Crystal record: YPbSbI2 (P-6m2)

This crystal was modelled from YPbPI2 (P-6m2; itself a randomly generated crystal) by replacing P by Sb.

The geometry is from rVV10 (our DFT code, 420 eV cutoff) under symmetry constraints. Single-point runs followed with the hybrid PBE0 (VASP), revTPSS (VASP) and optB88-vdW (VASP).

Computing times, on virtual CPUs of a shared Intel Xeon (Granite Rapids) server
Method | k-points | One run
rVV10 (our DFT code) | 9×9×3 | 1.9 min on 1 CPU
optB88-vdW (VASP) | 9×9×3 | not given
revTPSS (VASP) | 9×9×3 | not given
PBE0 (VASP) | 5×5×2 | not given
One run is the wall time to compute the 5-atom cell from scratch, at fixed geometry with those k-points, plus any analysis of its bands, orbitals and charges, which differs between methods.

A machine-learned potential finds that this structure, once disturbed, distorts and gains at least 443 meV per atom. Spin-orbit coupling is left out of the properties listed below, though the crystal holds I and Pb. The formation energy's elemental references include the I2 molecule. The geometry comes from the rVV10 functional, which tends to make lattice constants too large, by up to about 3%.

The crystal is hexagonal (P-6m2). Its primitive cell in POSCAR format:
YPbSbI2
1.0
4.9181 0 0
-2.4591 4.2592 0
0 0 12.0981
Sb Y I Pb
1 1 2 1
Direct
0.6667 0.3333 0
0 0 0
0.6667 0.3333 0.6619
0.6667 0.3333 0.3381
0.3333 0.6667 0.5

Y has 3 Sb at 2.84 Å; Pb has 6 I at 3.45 Å.

Property | Method and value
Band gap (eV) | rVV10 gives 0.42, PBE0 gives 1.62, revTPSS gives 0.68, optB88-vdW gives 0.47
Formation energy (eV/atom) | rVV10 gives −0.438
Volume per atom (Å³) | rVV10 gives 50.69
Harmonic-mean electron mass (m_e) | optB88-vdW gives 0.293
Highest TO phonon at Γ (cm⁻¹) | rVV10 gives 227

In rVV10 the gap is nearly direct; the conduction edge is mainly Pb p.

At 0 K, rVV10 finds it unstable, with imaginary vibration at the zone centre (down to 78i cm⁻¹).